Relaxed structures from a DFT study of these cases:
- a 2-atom Au cluster on bare β-Mo2N(001)
- a single Au adatom on bare β-Mo2N(001)
- a 3-atom Au cluster on bare β-Mo2N(001)
- a 4-atom Au cluster on bare β-Mo2N(001)
- a 5-atom Au cluster on bare β-Mo2N(001)
- a 6-atom Au cluster on bare β-Mo2N(001)

They can include metastable forms and reference structures, such as a clean host or a free molecule. Learned potentials proposed many of the starting structures, and made any amorphous part.

A slab (Au3Mo64N32, net moment 0.3 μB), relaxed in r2SCAN+rVV10 with the first 48 atoms held:
99
Lattice="12.0144 0 0 0 12.0144 0 0 0 24.9" pbc="T T F"
Mo 3.004 0 2
Mo 9.011 0 2
Mo 0 3.004 2
Mo 6.007 3.004 2
Mo 3.004 6.007 2
Mo 9.011 6.007 2
Mo 0 9.011 2
Mo 6.007 9.011 2
N 4.505 1.502 2.11
N 10.513 1.502 2.11
N 1.502 4.505 2.11
N 7.509 4.505 2.11
N 4.505 7.509 2.11
N 10.513 7.509 2.11
N 1.502 10.513 2.11
N 7.509 10.513 2.11
Mo 0 0 2.221
Mo 6.007 0 2.221
Mo 3.004 3.004 2.221
Mo 9.011 3.004 2.221
Mo 0 6.007 2.221
Mo 6.007 6.007 2.221
Mo 3.004 9.011 2.221
Mo 9.011 9.011 2.221
Mo 1.502 1.502 3.975
Mo 7.509 1.502 3.975
Mo 4.505 4.505 3.975
Mo 10.513 4.505 3.975
Mo 1.502 7.509 3.975
Mo 7.509 7.509 3.975
Mo 4.505 10.513 3.975
Mo 10.513 10.513 3.975
N 3.004 0 4.085
N 9.011 0 4.085
N 0 3.004 4.085
N 6.007 3.004 4.085
N 3.004 6.007 4.085
N 9.011 6.007 4.085
N 0 9.011 4.085
N 6.007 9.011 4.085
Mo 4.505 1.502 4.196
Mo 10.513 1.502 4.196
Mo 1.502 4.505 4.196
Mo 7.509 4.505 4.196
Mo 4.505 7.509 4.196
Mo 10.513 7.509 4.196
Mo 1.502 10.513 4.196
Mo 7.509 10.513 4.196
N 1.495 1.5 6.078
N 7.511 1.498 6.076
N 4.505 4.506 6.068
N 10.511 4.498 6.076
N 1.502 7.507 6.069
N 7.504 7.505 6.068
N 4.503 10.508 6.069
N 10.51 10.515 6.077
Mo 6.008 0.001 6.156
Mo 12 0.011 6.19
Mo 3.003 3.001 6.151
Mo 9.022 2.99 6.178
Mo 6.005 6.008 6.177
Mo 12.011 6.005 6.156
Mo 3.004 9.009 6.176
Mo 9.011 9.01 6.151
Mo 9.012 0.001 6.293
Mo 6.015 3.003 6.298
Mo 12.01 2.999 6.293
Mo 3.032 6.036 6.288
Mo 9.008 5.996 6.298
Mo 0 9.018 6.298
Mo 5.975 8.979 6.287
Mo 2.993 12.011 6.298
Mo 4.503 1.5 7.952
Mo 1.507 4.507 7.976
Mo 7.505 4.507 7.968
Mo 4.503 7.508 7.969
Mo 10.511 7.509 7.952
Mo 1.5 10.512 7.97
Mo 7.506 10.506 7.976
Mo 1.502 1.538 8.082
Mo 7.502 1.457 8.081
Mo 10.505 1.508 8.091
Mo 4.524 4.51 8.054
Mo 10.556 4.511 8.081
Mo 1.506 7.526 8.055
Mo 7.503 7.489 8.054
Mo 4.487 10.506 8.055
Mo 10.475 10.51 8.083
N 3.045 3.01 8.289
N 8.97 3.043 8.287
N 0.01 6.05 8.297
N 9.002 8.968 8.289
N 0.031 11.981 8.309
N 5.963 12.003 8.297
N 5.997 6.016 8.371
N 3.009 9.003 8.37
Au 0.224 3.217 9.949
Au 8.797 11.79 9.948
Au 10.406 1.608 10.885

A slab (Au3Mo64N32), relaxed in RPBE with the first 48 atoms held:
99
Lattice="12.0144 0 0 0 12.0144 0 0 0 24.9" pbc="T T F"
Mo 3.004 0 2
Mo 9.011 0 2
Mo 0 3.004 2
Mo 6.007 3.004 2
Mo 3.004 6.007 2
Mo 9.011 6.007 2
Mo 0 9.011 2
Mo 6.007 9.011 2
N 4.505 1.502 2.11
N 10.513 1.502 2.11
N 1.502 4.505 2.11
N 7.509 4.505 2.11
N 4.505 7.509 2.11
N 10.513 7.509 2.11
N 1.502 10.513 2.11
N 7.509 10.513 2.11
Mo 0 0 2.221
Mo 6.007 0 2.221
Mo 3.004 3.004 2.221
Mo 9.011 3.004 2.221
Mo 0 6.007 2.221
Mo 6.007 6.007 2.221
Mo 3.004 9.011 2.221
Mo 9.011 9.011 2.221
Mo 1.502 1.502 3.975
Mo 7.509 1.502 3.975
Mo 4.505 4.505 3.975
Mo 10.513 4.505 3.975
Mo 1.502 7.509 3.975
Mo 7.509 7.509 3.975
Mo 4.505 10.513 3.975
Mo 10.513 10.513 3.975
N 3.004 0 4.085
N 9.011 0 4.085
N 0 3.004 4.085
N 6.007 3.004 4.085
N 3.004 6.007 4.085
N 9.011 6.007 4.085
N 0 9.011 4.085
N 6.007 9.011 4.085
Mo 4.505 1.502 4.196
Mo 10.513 1.502 4.196
Mo 1.502 4.505 4.196
Mo 7.509 4.505 4.196
Mo 4.505 7.509 4.196
Mo 10.513 7.509 4.196
Mo 1.502 10.513 4.196
Mo 7.509 10.513 4.196
N 1.495 1.503 6.133
N 7.516 1.5 6.132
N 4.508 4.506 6.12
N 10.514 4.499 6.132
N 1.503 7.511 6.121
N 7.508 7.507 6.12
N 4.504 10.512 6.121
N 10.512 10.519 6.133
Mo 6.012 0 6.235
Mo 3 3.004 6.232
Mo 0 6.002 6.235
Mo 6.007 6.007 6.243
Mo 3.003 9.011 6.243
Mo 9.011 9.014 6.232
Mo 11.996 0.019 6.278
Mo 9.03 2.985 6.272
Mo 3.029 6.033 6.338
Mo 5.981 8.985 6.338
Mo 2.995 -0.001 6.353
Mo 9.011 -0.001 6.353
Mo 0 3.004 6.353
Mo 6.016 3.004 6.353
Mo 9.01 5.999 6.353
Mo 0.001 9.019 6.353
Mo 10.513 7.51 8.05
Mo 4.505 1.502 8.05
Mo 1.499 4.501 8.083
Mo 4.522 4.513 8.129
Mo 7.504 4.51 8.066
Mo 1.51 7.526 8.13
Mo 4.505 7.509 8.06
Mo 7.502 7.492 8.129
Mo 1.505 10.509 8.067
Mo 4.489 10.505 8.13
Mo 7.514 10.515 8.082
Mo 1.504 1.543 8.165
Mo 7.504 1.457 8.163
Mo 10.508 1.505 8.215
Mo 10.558 4.51 8.163
Mo 10.472 10.51 8.165
N 3.048 3.012 8.411
N 8.97 3.045 8.414
N 0.011 6.051 8.415
N 9.002 8.967 8.411
N 0.037 11.978 8.425
N 5.963 12.004 8.415
N 5.997 6.017 8.48
N 3.013 9.002 8.479
Au 0.204 3.199 10.126
Au 8.816 11.811 10.125
Au 10.434 1.579 11.269

A slab (Au3Mo64N32), relaxed in r2SCAN+rVV10 with the first 48 atoms held:
99
Lattice="12.0144 0 0 0 12.0144 0 0 0 24.9" pbc="T T F"
Mo 3.004 0 2
Mo 9.011 0 2
Mo 0 3.004 2
Mo 6.007 3.004 2
Mo 3.004 6.007 2
Mo 9.011 6.007 2
Mo 0 9.011 2
Mo 6.007 9.011 2
N 4.505 1.502 2.11
N 10.513 1.502 2.11
N 1.502 4.505 2.11
N 7.509 4.505 2.11
N 4.505 7.509 2.11
N 10.513 7.509 2.11
N 1.502 10.513 2.11
N 7.509 10.513 2.11
Mo 0 0 2.221
Mo 6.007 0 2.221
Mo 3.004 3.004 2.221
Mo 9.011 3.004 2.221
Mo 0 6.007 2.221
Mo 6.007 6.007 2.221
Mo 3.004 9.011 2.221
Mo 9.011 9.011 2.221
Mo 1.502 1.502 3.975
Mo 7.509 1.502 3.975
Mo 4.505 4.505 3.975
Mo 10.513 4.505 3.975
Mo 1.502 7.509 3.975
Mo 7.509 7.509 3.975
Mo 4.505 10.513 3.975
Mo 10.513 10.513 3.975
N 3.004 0 4.085
N 9.011 0 4.085
N 0 3.004 4.085
N 6.007 3.004 4.085
N 3.004 6.007 4.085
N 9.011 6.007 4.085
N 0 9.011 4.085
N 6.007 9.011 4.085
Mo 4.505 1.502 4.196
Mo 10.513 1.502 4.196
Mo 1.502 4.505 4.196
Mo 7.509 4.505 4.196
Mo 4.505 7.509 4.196
Mo 10.513 7.509 4.196
Mo 1.502 10.513 4.196
Mo 7.509 10.513 4.196
N 1.503 1.501 6.073
N 7.504 1.505 6.078
N 4.509 4.5 6.078
N 10.511 4.505 6.074
N 1.502 7.508 6.072
N 7.509 7.508 6.074
N 4.505 10.514 6.073
N 10.513 10.512 6.073
Mo 6.004 0.002 6.183
Mo 3.005 3.001 6.183
Mo 9.008 3.006 6.183
Mo 6.009 6.004 6.183
Mo 12.011 6.015 6.173
Mo 2.996 9.015 6.166
Mo 9.019 9.007 6.174
Mo 0.005 12.007 6.169
Mo 3.006 0.002 6.3
Mo 9.007 0.003 6.298
Mo -0.001 3.003 6.306
Mo 6.005 3.002 6.306
Mo 3.006 6.004 6.298
Mo 9.007 6.004 6.3
Mo -0.001 9.01 6.289
Mo 6.005 9.008 6.306
Mo 4.504 1.501 7.961
Mo 10.506 1.502 7.959
Mo 1.506 4.505 7.96
Mo 7.508 4.505 7.961
Mo 4.506 7.504 7.959
Mo 10.522 7.52 7.994
Mo 1.487 10.499 7.997
Mo 7.509 10.518 7.959
Mo 1.511 1.508 8.062
Mo 7.514 1.494 8.066
Mo 4.498 4.51 8.067
Mo 10.5 4.499 8.062
Mo 1.495 7.51 8.079
Mo 7.503 7.497 8.062
Mo 4.512 10.523 8.061
Mo 10.511 10.508 8.078
N 12.008 0.029 8.314
N 0.001 5.977 8.323
N 3.032 9.005 8.307
N 8.98 9.012 8.328
N 6.006 0.005 8.37
N 3.008 3.003 8.369
N 9.003 3.004 8.369
N 6.007 5.999 8.369
Au 0.034 9.026 9.885
Au 0.747 9.269 12.305
Au 1.443 9.531 14.7

A slab (Au3Mo64N32), relaxed in RPBE with the first 48 atoms held:
99
Lattice="12.0144 0 0 0 12.0144 0 0 0 24.9" pbc="T T F"
Mo 3.004 0 2
Mo 9.011 0 2
Mo 0 3.004 2
Mo 6.007 3.004 2
Mo 3.004 6.007 2
Mo 9.011 6.007 2
Mo 0 9.011 2
Mo 6.007 9.011 2
N 4.505 1.502 2.11
N 10.513 1.502 2.11
N 1.502 4.505 2.11
N 7.509 4.505 2.11
N 4.505 7.509 2.11
N 10.513 7.509 2.11
N 1.502 10.513 2.11
N 7.509 10.513 2.11
Mo 0 0 2.221
Mo 6.007 0 2.221
Mo 3.004 3.004 2.221
Mo 9.011 3.004 2.221
Mo 0 6.007 2.221
Mo 6.007 6.007 2.221
Mo 3.004 9.011 2.221
Mo 9.011 9.011 2.221
Mo 1.502 1.502 3.975
Mo 7.509 1.502 3.975
Mo 4.505 4.505 3.975
Mo 10.513 4.505 3.975
Mo 1.502 7.509 3.975
Mo 7.509 7.509 3.975
Mo 4.505 10.513 3.975
Mo 10.513 10.513 3.975
N 3.004 0 4.085
N 9.011 0 4.085
N 0 3.004 4.085
N 6.007 3.004 4.085
N 3.004 6.007 4.085
N 9.011 6.007 4.085
N 0 9.011 4.085
N 6.007 9.011 4.085
Mo 4.505 1.502 4.196
Mo 10.513 1.502 4.196
Mo 1.502 4.505 4.196
Mo 7.509 4.505 4.196
Mo 4.505 7.509 4.196
Mo 10.513 7.509 4.196
Mo 1.502 10.513 4.196
Mo 7.509 10.513 4.196
N 1.503 1.502 6.127
N 7.506 1.505 6.134
N 4.509 4.502 6.133
N 10.512 4.507 6.128
N 1.502 7.509 6.124
N 7.511 7.509 6.129
N 4.506 10.514 6.125
N 10.514 10.513 6.127
Mo 2.995 9.016 6.244
Mo 0.005 12.006 6.249
Mo 6.004 0.002 6.255
Mo 3.006 3.001 6.255
Mo 9.009 3.006 6.255
Mo 6.01 6.005 6.255
Mo 12.012 6.017 6.252
Mo 0.002 9.013 6.343
Mo 9.02 9.007 6.255
Mo 3.008 0.004 6.354
Mo 9.01 0.003 6.355
Mo -0.001 3.004 6.361
Mo 6.006 3.003 6.361
Mo 3.006 6.006 6.354
Mo 9.008 6.004 6.355
Mo 6.006 9.008 6.361
Mo 1.515 1.512 8.139
Mo 4.503 1.5 8.06
Mo 7.515 1.495 8.146
Mo 10.507 1.504 8.059
Mo 1.507 4.504 8.058
Mo 4.499 4.511 8.145
Mo 7.51 4.507 8.061
Mo 10.497 4.495 8.14
Mo 4.508 7.504 8.059
Mo 7.5 7.495 8.141
Mo 10.531 7.528 8.096
Mo 1.481 10.492 8.1
Mo 4.518 10.527 8.137
Mo 7.509 10.518 8.058
Mo 1.484 7.522 8.159
Mo 10.525 10.496 8.159
N 12.011 0.033 8.427
N 0.001 5.974 8.434
N 3.037 9.008 8.417
N 8.979 9.012 8.441
N 6.008 0.008 8.482
N 3.011 3.004 8.482
N 9.001 3.003 8.483
N 6.007 5.998 8.482
Au 0.037 9.027 10.106
Au 0.48 9.17 12.668
Au 1.011 9.378 15.175

A slab (Au4Mo64N32), relaxed in PBEsol with the first 48 atoms held:
100
Lattice="12.0144 0 0 0 12.0144 0 0 0 24.9" pbc="T T F"
Mo 3.004 0 2
Mo 9.011 0 2
Mo 0 3.004 2
Mo 6.007 3.004 2
Mo 3.004 6.007 2
Mo 9.011 6.007 2
Mo 0 9.011 2
Mo 6.007 9.011 2
N 4.505 1.502 2.11
N 10.513 1.502 2.11
N 1.502 4.505 2.11
N 7.509 4.505 2.11
N 4.505 7.509 2.11
N 10.513 7.509 2.11
N 1.502 10.513 2.11
N 7.509 10.513 2.11
Mo 0 0 2.221
Mo 6.007 0 2.221
Mo 3.004 3.004 2.221
Mo 9.011 3.004 2.221
Mo 0 6.007 2.221
Mo 6.007 6.007 2.221
Mo 3.004 9.011 2.221
Mo 9.011 9.011 2.221
Mo 1.502 1.502 3.975
Mo 7.509 1.502 3.975
Mo 4.505 4.505 3.975
Mo 10.513 4.505 3.975
Mo 1.502 7.509 3.975
Mo 7.509 7.509 3.975
Mo 4.505 10.513 3.975
Mo 10.513 10.513 3.975
N 3.004 0 4.085
N 9.011 0 4.085
N 0 3.004 4.085
N 6.007 3.004 4.085
N 3.004 6.007 4.085
N 9.011 6.007 4.085
N 0 9.011 4.085
N 6.007 9.011 4.085
Mo 4.505 1.502 4.196
Mo 10.513 1.502 4.196
Mo 1.502 4.505 4.196
Mo 7.509 4.505 4.196
Mo 4.505 7.509 4.196
Mo 10.513 7.509 4.196
Mo 1.502 10.513 4.196
Mo 7.509 10.513 4.196
Mo 6.008 6 5.92
N 1.505 1.507 6.064
N 7.515 1.496 6.056
N 4.506 4.5 6.056
N 10.515 4.498 6.071
N 1.498 7.507 6.065
N 7.507 7.503 6.054
N 4.501 10.519 6.065
N 10.506 10.511 6.063
Mo 12.011 0.008 6.151
Mo 3.01 3.024 6.185
Mo 9.022 3 6.169
Mo 0.001 6.006 6.157
Mo 2.971 5.966 6.247
Mo 9.033 6.023 6.246
Mo 2.983 9.03 6.155
Mo 6.041 9.047 6.231
Mo 9.001 9.004 6.177
Mo 6.008 12.007 6.159
Mo 9.021 0.013 6.275
Mo 5.999 2.987 6.254
Mo 12.006 2.995 6.274
Mo 0.011 9.02 6.268
Mo 3.004 12.013 6.272
Mo 4.51 1.493 7.949
N 6.008 6.03 7.904
Mo 4.502 7.512 7.919
Mo 1.488 10.519 7.944
Mo 1.499 1.494 8.034
Mo 7.508 1.53 8.027
Mo 10.513 1.502 7.951
Mo 1.53 4.546 8.004
Mo 7.469 4.527 7.955
Mo 10.478 7.458 8
Mo 7.453 10.474 7.995
Mo 10.548 10.533 8.031
Mo 4.471 4.443 8.062
Mo 10.469 4.529 8.066
Mo 1.555 7.476 8.056
Mo 7.601 7.607 8.055
Mo 4.558 10.464 8.059
N 0.004 0.019 8.332
N 6.007 0.028 8.29
N 2.988 2.957 8.332
N 9.021 2.978 8.303
N 0.003 6.007 8.266
N 2.962 9.061 8.267
N 9.08 9.088 8.303
Au 8.781 6 9.887
Au 3.264 6.05 9.885
Au 5.972 8.758 9.892
Au 6.024 5.935 10.404

A slab (Au4Mo64N32), relaxed in PBEsol with the first 48 atoms held:
100
Lattice="12.0144 0 0 0 12.0144 0 0 0 24.9" pbc="T T F"
Mo 3.004 0 2
Mo 9.011 0 2
Mo 0 3.004 2
Mo 6.007 3.004 2
Mo 3.004 6.007 2
Mo 9.011 6.007 2
Mo 0 9.011 2
Mo 6.007 9.011 2
N 4.505 1.502 2.11
N 10.513 1.502 2.11
N 1.502 4.505 2.11
N 7.509 4.505 2.11
N 4.505 7.509 2.11
N 10.513 7.509 2.11
N 1.502 10.513 2.11
N 7.509 10.513 2.11
Mo 0 0 2.221
Mo 6.007 0 2.221
Mo 3.004 3.004 2.221
Mo 9.011 3.004 2.221
Mo 0 6.007 2.221
Mo 6.007 6.007 2.221
Mo 3.004 9.011 2.221
Mo 9.011 9.011 2.221
Mo 1.502 1.502 3.975
Mo 7.509 1.502 3.975
Mo 4.505 4.505 3.975
Mo 10.513 4.505 3.975
Mo 1.502 7.509 3.975
Mo 7.509 7.509 3.975
Mo 4.505 10.513 3.975
Mo 10.513 10.513 3.975
N 3.004 0 4.085
N 9.011 0 4.085
N 0 3.004 4.085
N 6.007 3.004 4.085
N 3.004 6.007 4.085
N 9.011 6.007 4.085
N 0 9.011 4.085
N 6.007 9.011 4.085
Mo 4.505 1.502 4.196
Mo 10.513 1.502 4.196
Mo 1.502 4.505 4.196
Mo 7.509 4.505 4.196
Mo 4.505 7.509 4.196
Mo 10.513 7.509 4.196
Mo 1.502 10.513 4.196
Mo 7.509 10.513 4.196
Mo 3.008 3.01 5.945
N 1.504 1.505 6.058
N 7.511 1.504 6.07
N 4.506 4.51 6.05
N 10.51 4.512 6.073
N 1.494 7.515 6.053
N 7.508 7.503 6.064
Mo 3.005 9.015 6.145
N 4.512 10.507 6.064
N 10.516 10.515 6.064
Mo 0.009 0.011 6.177
Mo 9.012 3.006 6.161
Mo 6.002 5.985 6.18
Mo 12.002 6.011 6.165
Mo 9.013 9.007 6.152
Mo 2.985 11.991 6.235
Mo 6.014 12.005 6.167
Mo 9.007 0.001 6.274
Mo 6.024 3.023 6.25
Mo 11.996 2.987 6.25
Mo 3.009 6.02 6.251
Mo 9.017 6.013 6.274
Mo 6.011 9.009 6.265
Mo 12.003 8.997 6.27
N 2.994 3.023 7.94
Mo 1.512 4.495 7.94
Mo 4.502 7.513 7.937
Mo 10.511 7.513 7.946
Mo 7.519 10.509 7.943
Mo 4.489 1.513 7.957
Mo 10.541 1.546 7.996
Mo 7.48 4.465 7.999
Mo 4.548 4.57 8.047
Mo 1.504 7.481 8.023
Mo 7.516 7.518 8.032
Mo 1.554 10.535 7.984
Mo 10.489 10.498 8.031
Mo 1.437 1.419 8.064
Mo 7.461 1.532 8.06
Mo 10.554 4.477 8.069
Mo 4.468 10.537 8.058
N 9.007 3.003 8.271
N 11.998 6.037 8.303
N 6.029 6.056 8.327
N 3.008 8.971 8.271
N 9.01 9.001 8.332
N 6.039 11.971 8.279
N 11.96 11.953 8.299
Au 3.001 0.036 9.874
Au 0.247 3.018 9.904
Au 5.754 2.982 9.903
Au 3.003 2.698 10.463

A slab (Au4Mo64N32), relaxed in PBEsol with the first 48 atoms held:
100
Lattice="12.0144 0 0 0 12.0144 0 0 0 24.9" pbc="T T F"
Mo 3.004 0 2
Mo 9.011 0 2
Mo 0 3.004 2
Mo 6.007 3.004 2
Mo 3.004 6.007 2
Mo 9.011 6.007 2
Mo 0 9.011 2
Mo 6.007 9.011 2
N 4.505 1.502 2.11
N 10.513 1.502 2.11
N 1.502 4.505 2.11
N 7.509 4.505 2.11
N 4.505 7.509 2.11
N 10.513 7.509 2.11
N 1.502 10.513 2.11
N 7.509 10.513 2.11
Mo 0 0 2.221
Mo 6.007 0 2.221
Mo 3.004 3.004 2.221
Mo 9.011 3.004 2.221
Mo 0 6.007 2.221
Mo 6.007 6.007 2.221
Mo 3.004 9.011 2.221
Mo 9.011 9.011 2.221
Mo 1.502 1.502 3.975
Mo 7.509 1.502 3.975
Mo 4.505 4.505 3.975
Mo 10.513 4.505 3.975
Mo 1.502 7.509 3.975
Mo 7.509 7.509 3.975
Mo 4.505 10.513 3.975
Mo 10.513 10.513 3.975
N 3.004 0 4.085
N 9.011 0 4.085
N 0 3.004 4.085
N 6.007 3.004 4.085
N 3.004 6.007 4.085
N 9.011 6.007 4.085
N 0 9.011 4.085
N 6.007 9.011 4.085
Mo 4.505 1.502 4.196
Mo 10.513 1.502 4.196
Mo 1.502 4.505 4.196
Mo 7.509 4.505 4.196
Mo 4.505 7.509 4.196
Mo 10.513 7.509 4.196
Mo 1.502 10.513 4.196
Mo 7.509 10.513 4.196
Mo 6.002 6.001 5.942
N 4.503 4.5 6.049
N 1.502 1.508 6.063
N 7.515 1.496 6.053
N 10.515 4.499 6.073
N 1.499 7.507 6.069
N 7.505 7.505 6.058
N 4.498 10.518 6.064
N 10.508 10.51 6.064
Mo 6.005 12.01 6.148
Mo 12.011 0.006 6.154
Mo 3.008 3.026 6.18
Mo 9.02 3.005 6.165
Mo -0.001 6.006 6.162
Mo 2.987 5.989 6.249
Mo 9.028 6.02 6.249
Mo 2.999 9.018 6.165
Mo 6.025 9.033 6.234
Mo 9.002 9.002 6.177
Mo 3.003 0.005 6.265
Mo 9.021 0.011 6.27
Mo 6.003 2.989 6.251
Mo 12.011 2.998 6.274
Mo 0.002 9.009 6.273
Mo 4.505 1.495 7.939
Mo 10.516 1.498 7.947
Mo 7.492 4.517 7.941
N 6.016 5.992 7.937
Mo 1.492 10.516 7.943
Mo 1.497 1.494 8.033
Mo 7.514 1.526 8.023
Mo 4.466 4.445 8.047
Mo 1.525 4.541 8.002
Mo 4.519 7.499 7.954
Mo 10.486 7.467 7.998
Mo 7.46 10.492 7.988
Mo 10.541 10.526 8.031
Mo 10.475 4.53 8.069
Mo 1.551 7.479 8.059
Mo 7.58 7.593 8.064
Mo 4.549 10.491 8.058
N 0.003 0.011 8.332
N 6.006 0.041 8.275
N 2.985 2.957 8.327
N 9.026 2.974 8.303
N 0.004 6.009 8.271
N 2.973 9.056 8.275
N 9.068 9.075 8.3
Au 3.256 6.03 9.899
Au 8.765 5.993 9.899
Au 6.009 8.961 9.872
Au 6.008 6.291 10.458

A slab (Au4Mo64N32), relaxed in PBEsol with the first 48 atoms held:
100
Lattice="12.0144 0 0 0 12.0144 0 0 0 24.9" pbc="T T F"
Mo 3.004 0 2
Mo 9.011 0 2
Mo 0 3.004 2
Mo 6.007 3.004 2
Mo 3.004 6.007 2
Mo 9.011 6.007 2
Mo 0 9.011 2
Mo 6.007 9.011 2
N 4.505 1.502 2.11
N 10.513 1.502 2.11
N 1.502 4.505 2.11
N 7.509 4.505 2.11
N 4.505 7.509 2.11
N 10.513 7.509 2.11
N 1.502 10.513 2.11
N 7.509 10.513 2.11
Mo 0 0 2.221
Mo 6.007 0 2.221
Mo 3.004 3.004 2.221
Mo 9.011 3.004 2.221
Mo 0 6.007 2.221
Mo 6.007 6.007 2.221
Mo 3.004 9.011 2.221
Mo 9.011 9.011 2.221
Mo 1.502 1.502 3.975
Mo 7.509 1.502 3.975
Mo 4.505 4.505 3.975
Mo 10.513 4.505 3.975
Mo 1.502 7.509 3.975
Mo 7.509 7.509 3.975
Mo 4.505 10.513 3.975
Mo 10.513 10.513 3.975
N 3.004 0 4.085
N 9.011 0 4.085
N 0 3.004 4.085
N 6.007 3.004 4.085
N 3.004 6.007 4.085
N 9.011 6.007 4.085
N 0 9.011 4.085
N 6.007 9.011 4.085
Mo 4.505 1.502 4.196
Mo 10.513 1.502 4.196
Mo 1.502 4.505 4.196
Mo 7.509 4.505 4.196
Mo 4.505 7.509 4.196
Mo 10.513 7.509 4.196
Mo 1.502 10.513 4.196
Mo 7.509 10.513 4.196
Mo 6.008 0.005 6.14
N 1.503 1.504 6.067
N 7.514 1.502 6.063
Mo 3.005 3.002 6.14
N 4.508 4.51 6.053
N 10.515 4.507 6.067
Mo 12.012 6.009 6.14
N 1.506 7.511 6.053
N 7.508 7.508 6.054
Mo 9.016 9.011 6.14
N 4.504 10.511 6.054
N 10.512 10.517 6.063
Mo 12.007 0.012 6.168
Mo 9.023 2.996 6.168
Mo 6.008 6.007 6.157
Mo 3.003 9.011 6.157
Mo 9.01 -0.001 6.26
Mo 6.013 3.008 6.265
Mo 12.01 2.999 6.252
Mo 3.043 6.046 6.252
Mo 9.006 6 6.269
Mo 0.005 9.017 6.265
Mo 5.977 8.981 6.255
Mo 2.996 12.01 6.269
Mo 4.505 1.503 7.932
Mo 7.513 4.507 7.947
Mo 4.504 7.508 7.948
Mo 10.514 7.508 7.932
Mo 1.503 10.516 7.947
Mo 1.503 4.507 7.955
Mo 4.514 4.514 8.024
Mo 1.511 7.518 8.023
Mo 7.503 7.503 8.024
Mo 4.499 10.507 8.024
Mo 7.505 10.509 7.951
Mo 1.479 1.548 8.056
Mo 7.499 1.476 8.051
Mo 10.498 1.487 8.079
Mo 10.559 4.482 8.056
Mo 10.487 10.502 8.051
N 3.042 3.006 8.266
N 8.976 3.035 8.273
N 0.002 6.046 8.266
N 6.001 6.016 8.322
N 3.012 9.005 8.322
N 9.005 8.973 8.273
N 0.032 11.98 8.272
N 5.97 12.009 8.273
Au 8.874 11.878 9.841
Au 0.247 3.251 9.921
Au 10.53 1.513 10.94
Au 0.018 3.017 12.508

A slab (Au4Mo64N32), relaxed in PBEsol with the first 48 atoms held:
100
Lattice="12.0144 0 0 0 12.0144 0 0 0 24.9" pbc="T T F"
Mo 3.004 0 2
Mo 9.011 0 2
Mo 0 3.004 2
Mo 6.007 3.004 2
Mo 3.004 6.007 2
Mo 9.011 6.007 2
Mo 0 9.011 2
Mo 6.007 9.011 2
N 4.505 1.502 2.11
N 10.513 1.502 2.11
N 1.502 4.505 2.11
N 7.509 4.505 2.11
N 4.505 7.509 2.11
N 10.513 7.509 2.11
N 1.502 10.513 2.11
N 7.509 10.513 2.11
Mo 0 0 2.221
Mo 6.007 0 2.221
Mo 3.004 3.004 2.221
Mo 9.011 3.004 2.221
Mo 0 6.007 2.221
Mo 6.007 6.007 2.221
Mo 3.004 9.011 2.221
Mo 9.011 9.011 2.221
Mo 1.502 1.502 3.975
Mo 7.509 1.502 3.975
Mo 4.505 4.505 3.975
Mo 10.513 4.505 3.975
Mo 1.502 7.509 3.975
Mo 7.509 7.509 3.975
Mo 4.505 10.513 3.975
Mo 10.513 10.513 3.975
N 3.004 0 4.085
N 9.011 0 4.085
N 0 3.004 4.085
N 6.007 3.004 4.085
N 3.004 6.007 4.085
N 9.011 6.007 4.085
N 0 9.011 4.085
N 6.007 9.011 4.085
Mo 4.505 1.502 4.196
Mo 10.513 1.502 4.196
Mo 1.502 4.505 4.196
Mo 7.509 4.505 4.196
Mo 4.505 7.509 4.196
Mo 10.513 7.509 4.196
Mo 1.502 10.513 4.196
Mo 7.509 10.513 4.196
N 1.501 1.5 6.053
N 7.508 1.502 6.054
Mo 3.012 3.007 6.149
N 4.513 4.498 6.06
N 10.515 4.508 6.057
N 1.502 7.507 6.068
N 7.51 7.509 6.053
N 4.503 10.509 6.057
N 10.51 10.514 6.063
Mo 9.018 3.011 6.157
Mo 0.016 6.019 6.154
Mo 6.003 5.998 6.153
Mo 2.991 8.996 6.151
Mo 9.016 9.017 6.151
Mo 5.999 12.006 6.159
Mo 12.007 12.008 6.153
Mo 8.994 0.017 6.25
Mo 6.021 2.99 6.25
Mo 12.008 2.995 6.265
Mo 3.007 6.004 6.255
Mo 9.011 6.009 6.269
Mo 6.007 9.008 6.267
Mo 12.011 9.014 6.27
Mo 2.998 12.011 6.27
Mo 4.508 1.501 7.932
Mo 10.508 1.506 7.936
Mo 7.508 4.502 7.934
Mo 7.503 10.517 7.933
Mo 1.494 1.501 8.024
Mo 7.513 1.497 8.024
Mo 1.542 4.526 7.972
Mo 10.5 4.493 8.026
Mo 4.492 7.475 7.97
Mo 7.51 7.514 8.024
Mo 10.523 7.535 7.971
Mo 1.476 10.5 7.973
Mo 4.521 10.53 8.026
Mo 4.497 4.509 8.06
Mo 1.512 7.5 8.116
Mo 10.49 10.533 8.055
N 3.037 9.032 8.247
N 6.012 0.006 8.328
N 11.999 0.039 8.287
N 3.014 2.958 8.278
N 9.006 3 8.325
N 6.048 5.995 8.285
N 11.993 5.979 8.254
N 8.967 9.026 8.284
Au 11.941 9.077 9.818
Au 3.141 5.855 9.898
Au 1.597 7.631 11.127
Au 3.323 6.171 12.481
